Relaxed point defects in C2B5N5 (P-1)

Each is one defect in a periodic cell, named by the atoms that it adds and removes. Nearby atoms may have rearranged, and its site needn't be the most stable one. Unless it was free, the lattice is the bulk crystal's, which may come from another functional.

C in place of one N atom (B180C73N179, charge -1), relaxed in r2SCAN+rVV10:
432
Lattice="3.5875 -10.8001 -6.6014 -7.1747 -4.3109 13.191 -18.8705 2.1559 -6.755" pbc="T T T"
C -15.867 -8.4 -11.684
C -15.866 -6.945 -11.685
C -14.657 -9.107 -11.599
B -13.378 -8.314 -11.553
N -12.126 -9.016 -11.522
B -4.552 -8.997 -8.381
C -17.075 -8.934 -8.351
N -5.805 -8.278 -8.355
C -17.075 -6.027 -8.35
C -17.073 -4.617 -8.353
B -9.561 -8.996 -8.278
B -7.057 -8.997 -8.329
N -15.837 -8.27 -8.273
N -10.813 -8.278 -8.253
N -8.308 -8.278 -8.303
B -15.797 -6.821 -8.276
B -10.807 -6.837 -8.253
B -8.307 -6.837 -8.303
N -9.557 -6.118 -8.277
N -15.836 -3.952 -8.274
B -15.796 -2.504 -8.278
C -17.075 -1.709 -8.349
B -14.576 -9.003 -8.239
B -12.068 -8.996 -8.234
N -13.322 -8.277 -8.22
B -13.303 -6.837 -8.222
N -14.545 -6.119 -8.222
N -12.055 -6.118 -8.231
B -14.575 -4.685 -8.24
B -12.067 -4.677 -8.233
N -13.321 -3.959 -8.22
N -1.958 -9.012 -5.153
N -5.722 -11.171 -5.098
N -3.224 -11.17 -5.144
N -0.734 -11.168 -5.15
C -19.447 -10.559 -5.101
B -6.971 -10.454 -5.071
B -4.472 -10.453 -5.119
B -1.977 -10.451 -5.149
B 0.517 -10.467 -5.093
C -19.427 -9.104 -5.104
N -6.971 -9.013 -5.073
N -4.468 -9.013 -5.122
N 0.557 -9.019 -5.098
B -5.719 -8.295 -5.096
B -3.213 -8.295 -5.138
B -0.705 -8.287 -5.131
N -5.725 -6.855 -5.096
N -3.226 -6.856 -5.139
N -0.734 -6.853 -5.149
C -19.448 -6.232 -5.095
B -6.974 -6.136 -5.068
B -4.475 -6.138 -5.117
B -1.978 -6.137 -5.148
C -19.45 -4.775 -5.089
N -6.975 -4.696 -5.066
N -4.471 -4.698 -5.118
B -5.722 -3.979 -5.091
C -19.453 -1.916 -5.084
C -19.454 -0.46 -5.085
C -18.235 -11.272 -5.002
C 1.795 -11.261 -5.022
N -10.72 -11.176 -4.994
N -8.221 -11.173 -5.046
B -16.957 -10.476 -4.95
B -11.97 -10.458 -4.968
B -9.471 -10.456 -5.019
N -11.974 -9.018 -4.967
N -9.472 -9.015 -5.019
C -18.23 -8.361 -5.013
C 1.794 -8.356 -5.018
B -10.725 -8.298 -4.992
B -8.222 -8.296 -5.044
C -18.232 -6.945 -4.998
N -10.722 -6.857 -4.99
N -8.224 -6.855 -5.043
B -11.973 -6.139 -4.966
B -9.474 -6.138 -5.015
N -11.979 -4.698 -4.965
N -9.477 -4.697 -5.014
C -18.24 -4.033 -5.008
B -10.729 -3.979 -4.989
B -8.226 -3.978 -5.039
C -18.242 -2.623 -4.998
N -10.726 -2.538 -4.988
N -8.227 -2.538 -5.038
B -16.965 -1.83 -4.951
B -11.976 -1.819 -4.965
B -9.477 -1.819 -5.012
N -11.982 -0.378 -4.963
C -18.243 0.284 -5.008
N -15.703 -11.18 -4.92
N -13.215 -11.179 -4.945
B -14.463 -10.46 -4.929
N -16.987 -9.026 -4.944
N -14.479 -9.02 -4.926
B -15.734 -8.293 -4.927
B -13.229 -8.3 -4.945
N -15.705 -6.857 -4.918
N -13.218 -6.859 -4.944
B -16.964 -6.155 -4.948
B -14.467 -6.139 -4.929
N -17 -4.698 -4.946
N -14.486 -4.697 -4.928
B -15.742 -3.971 -4.929
B -13.234 -3.979 -4.945
N -15.713 -2.534 -4.92
N -13.223 -2.537 -4.943
B -14.471 -1.818 -4.929
N -17.004 -0.38 -4.947
N -14.49 -0.378 -4.927
B -15.743 0.35 -4.93
B -13.235 0.34 -4.944
N -4.381 -10.433 -1.863
N -3.156 -8.277 -1.856
B -8.14 -11.151 -1.79
B -5.634 -11.152 -1.838
B -3.127 -11.16 -1.836
C -20.662 -11.09 -1.765
C -0.629 -11.091 -1.761
N -9.393 -10.433 -1.763
N -6.89 -10.433 -1.821
N -1.864 -10.428 -1.829
B -9.394 -8.992 -1.761
B -6.894 -8.993 -1.813
B -4.399 -8.996 -1.847
B -1.904 -8.98 -1.814
N -8.145 -8.273 -1.79
N -5.647 -8.274 -1.838
C -20.664 -8.183 -1.759
C -0.624 -8.184 -1.769
C -20.662 -6.772 -1.763
B -8.14 -6.833 -1.785
B -5.634 -6.835 -1.829
B -3.126 -6.843 -1.84
C -0.626 -6.774 -1.76
N -9.393 -6.114 -1.76
N -6.889 -6.115 -1.81
N -4.379 -6.115 -1.845
N -1.864 -6.11 -1.823
B -9.394 -4.674 -1.756
B -6.894 -4.675 -1.806
B -4.398 -4.676 -1.841
B -1.903 -4.661 -1.817
N -8.144 -3.955 -1.782
N -5.646 -3.955 -1.828
N -3.154 -3.958 -1.849
C -20.664 -3.864 -1.752
C -0.623 -3.866 -1.771
C -20.663 -2.453 -1.754
B -8.14 -2.515 -1.78
B -5.634 -2.515 -1.825
B -3.125 -2.522 -1.841
C -0.625 -2.455 -1.762
N -9.393 -1.796 -1.754
N -6.888 -1.796 -1.805
N -4.379 -1.796 -1.842
N -1.863 -1.791 -1.824
B -9.394 -0.356 -1.753
B -6.893 -0.356 -1.804
B -4.398 -0.356 -1.843
N -8.144 0.363 -1.779
N -5.646 0.363 -1.827
B -18.164 -11.158 -1.654
B -13.149 -11.15 -1.683
B -10.644 -11.151 -1.735
N -19.425 -10.427 -1.685
N -14.4 -10.432 -1.657
N -11.896 -10.432 -1.708
C 0.585 -10.345 -1.684
B -19.385 -8.977 -1.698
B -14.396 -8.991 -1.659
B -11.895 -8.992 -1.708
C 0.586 -8.889 -1.683
N -13.145 -8.273 -1.681
N -10.645 -8.273 -1.735
B -18.164 -6.84 -1.658
B -13.149 -6.832 -1.681
B -10.645 -6.833 -1.733
N -19.426 -6.107 -1.684
N -14.401 -6.114 -1.655
N -11.896 -6.114 -1.705
C 0.586 -6.028 -1.685
B -19.386 -4.659 -1.687
B -14.396 -4.674 -1.656
B -11.895 -4.674 -1.704
C 0.587 -4.572 -1.686
N -13.145 -3.955 -1.678
N -10.645 -3.955 -1.73
B -13.149 -2.515 -1.678
B -10.645 -2.515 -1.728
N -19.426 -1.789 -1.675
N -14.401 -1.796 -1.654
N -11.896 -1.796 -1.702
B -14.396 -0.355 -1.654
B -11.895 -0.356 -1.702
B -19.387 -0.339 -1.676
N -13.145 0.363 -1.677
N -10.644 0.363 -1.728
C -20.664 0.455 -1.747
B -15.656 -11.15 -1.641
N -16.91 -10.432 -1.628
B -16.892 -8.992 -1.636
N -18.134 -8.275 -1.637
N -15.643 -8.273 -1.638
B -15.656 -6.832 -1.641
N -16.91 -6.113 -1.628
B -16.892 -4.674 -1.63
N -18.135 -3.956 -1.629
N -15.643 -3.954 -1.636
B -18.164 -2.522 -1.644
B -15.656 -2.514 -1.637
N -16.91 -1.795 -1.622
B -16.892 -0.356 -1.623
N -18.134 0.362 -1.622
N -15.643 0.364 -1.632
N -4.338 -13.356 1.403
N -6.822 -13.335 1.436
B -5.564 -12.611 1.407
N -5.575 -11.168 1.393
C -3.017 -11.175 1.429
B -6.811 -10.452 1.43
B -4.309 -10.431 1.403
N -6.822 -9.004 1.439
N -4.339 -8.981 1.41
B -5.571 -8.278 1.429
N -5.553 -6.836 1.44
N -4.322 -4.683 1.45
N -5.545 -2.527 1.447
N -9.316 -13.333 1.496
B -3.068 -12.652 1.452
B -10.563 -12.613 1.524
B -8.064 -12.612 1.464
N -10.566 -11.172 1.523
N -8.069 -11.171 1.462
B -9.313 -10.452 1.494
C -1.784 -10.513 1.538
C -1.777 -9.082 1.548
N -9.317 -9.009 1.496
C -23.04 -8.396 1.508
B -10.562 -8.292 1.526
B -8.064 -8.289 1.471
B -3.07 -8.306 1.476
C -23.037 -6.942 1.509
N -10.561 -6.85 1.528
N -8.059 -6.846 1.475
N -3.029 -6.847 1.491
B -9.308 -6.13 1.502
B -6.804 -6.124 1.458
B -4.293 -6.12 1.462
N -9.311 -4.688 1.503
N -6.815 -4.683 1.458
C -23.036 -4.082 1.511
B -10.559 -3.971 1.53
B -8.061 -3.968 1.48
B -5.565 -3.967 1.451
B -3.07 -3.984 1.506
C -23.031 -2.632 1.511
N -10.558 -2.531 1.529
N -8.055 -2.527 1.478
N -3.03 -2.535 1.503
B -9.306 -1.811 1.505
B -6.8 -1.81 1.462
B -4.292 -1.802 1.47
C -1.784 -13.44 1.553
N -16.81 -13.331 1.648
N -14.313 -13.331 1.603
N -11.815 -13.332 1.551
B -15.562 -12.612 1.626
B -13.063 -12.613 1.577
N -20.591 -11.176 1.644
N -15.568 -11.172 1.628
N -13.066 -11.172 1.578
C -21.829 -10.511 1.584
B -16.82 -10.453 1.647
B -14.316 -10.453 1.603
B -11.814 -10.453 1.551
C -21.829 -9.102 1.595
N -16.808 -9.013 1.649
N -14.311 -9.013 1.605
N -11.814 -9.012 1.553
B -20.549 -8.309 1.641
B -15.559 -8.294 1.627
B -13.061 -8.293 1.58
N -20.587 -6.862 1.647
N -15.563 -6.854 1.629
N -13.061 -6.852 1.581
C -21.825 -6.196 1.587
C -1.794 -6.188 1.576
B -16.816 -6.136 1.648
B -14.312 -6.134 1.605
B -11.81 -6.132 1.555
C -21.825 -4.788 1.598
C -1.79 -4.775 1.576
N -14.308 -4.694 1.607
N -11.809 -4.691 1.556
B -20.545 -3.993 1.646
B -15.557 -3.976 1.63
B -13.058 -3.974 1.582
N -15.561 -2.536 1.632
N -13.059 -2.533 1.581
C -21.821 -1.878 1.59
C -1.795 -1.871 1.583
B -14.311 -1.816 1.607
B -11.808 -1.813 1.556
B -18.057 -12.611 1.661
N -18.075 -11.171 1.663
B -19.329 -10.446 1.66
N -19.297 -9.011 1.671
B -18.054 -8.294 1.662
N -18.071 -6.855 1.665
B -19.325 -6.13 1.663
N -19.292 -4.697 1.676
N -16.803 -4.696 1.651
B -18.05 -3.977 1.666
N -20.581 -2.547 1.653
N -18.068 -2.539 1.671
B -19.324 -1.814 1.67
B -16.815 -1.819 1.653
B -6.711 -13.314 4.743
N -7.966 -12.589 4.744
B -7.985 -11.149 4.743
N -6.742 -10.431 4.736
B -6.713 -8.996 4.746
N -7.967 -8.27 4.747
B -7.987 -6.83 4.749
N -6.743 -6.113 4.741
N -7.968 -3.952 4.742
B -7.986 -2.511 4.746
N -6.744 -1.795 4.726
B -9.22 -13.307 4.762
C -4.212 -13.246 4.825
N -10.476 -12.589 4.784
N -5.451 -12.583 4.764
B -12.98 -11.148 4.836
B -10.48 -11.148 4.784
B -5.489 -11.133 4.765
N -11.731 -10.43 4.81
N -9.233 -10.43 4.761
C -4.211 -10.339 4.826
B -11.727 -8.989 4.81
B -9.221 -8.989 4.762
C -4.214 -8.929 4.832
N -12.98 -8.27 4.837
N -10.476 -8.27 4.785
N -5.452 -8.264 4.77
B -12.981 -6.829 4.838
B -10.481 -6.829 4.786
B -5.491 -6.815 4.774
N -11.732 -6.111 4.811
N -9.234 -6.111 4.762
C -4.213 -6.02 4.826
B -11.728 -4.669 4.812
B -9.222 -4.67 4.764
B -6.714 -4.677 4.751
C -24.248 -4.609 4.837
C -4.215 -4.61 4.836
N -12.981 -3.951 4.838
N -10.477 -3.952 4.783
N -5.453 -3.946 4.77
B -12.981 -2.51 4.839
B -10.481 -2.51 4.785
B -5.494 -2.495 4.777
N -11.733 -1.792 4.809
N -9.235 -1.792 4.755
C -24.25 -1.701 4.84
C -4.213 -1.701 4.829
C -3.002 -12.5 4.907
C -3.002 -11.044 4.907
N -14.231 -10.43 4.862
B -16.735 -8.988 4.915
B -14.231 -8.989 4.863
N -17.987 -8.27 4.941
N -15.483 -8.27 4.89
C -3.003 -8.183 4.91
B -17.982 -6.829 4.94
B -15.482 -6.829 4.891
C -3.003 -6.727 4.91
N -16.732 -6.111 4.918
N -14.232 -6.111 4.865
B -16.736 -4.67 4.917
B -14.232 -4.67 4.866
N -17.987 -3.951 4.942
N -15.484 -3.951 4.893
N -23.012 -3.945 4.917
C -3.003 -3.863 4.915
B -22.972 -2.495 4.91
B -17.983 -2.51 4.941
B -15.483 -2.51 4.892
C -3.003 -2.406 4.916
N -16.732 -1.791 4.919
N -14.233 -1.792 4.865
B -20.477 -6.83 4.969
N -21.72 -6.112 4.969
N -19.229 -6.11 4.961
B -21.75 -4.677 4.95
B -19.242 -4.669 4.959
N -20.497 -3.951 4.973
B -20.479 -2.51 4.969
N -21.721 -1.794 4.97
N -19.23 -1.791 4.963
N -9.135 -9.01 8.041
N -7.909 -6.853 8.043
B -9.156 -6.137 8.042
N -9.142 -4.703 8.035
B -10.391 -3.973 8.047
B -7.887 -3.972 8.044
B -6.657 -10.463 8.098
N -6.616 -9.015 8.094
B -10.391 -8.292 8.055
B -7.88 -8.284 8.061
N -10.405 -6.855 8.054
N -12.903 -6.85 8.101
B -14.151 -6.13 8.127
B -11.651 -6.132 8.076
B -6.656 -6.147 8.097
N -14.151 -4.691 8.127
N -11.648 -4.693 8.073
N -6.615 -4.706 8.088
B -12.897 -3.972 8.099
C -5.379 -11.257 8.17
C -5.378 -8.352 8.175
C -5.376 -6.944 8.171
N -16.653 -4.69 8.179
B -17.905 -3.972 8.203
B -15.401 -3.972 8.153
C -5.37 -4.043 8.169
N -10.329 -3.95 11.339
B -9.077 -4.651 11.368
C -7.798 -3.857 11.418
C -6.588 -6.02 11.505
C -6.588 -4.563 11.503
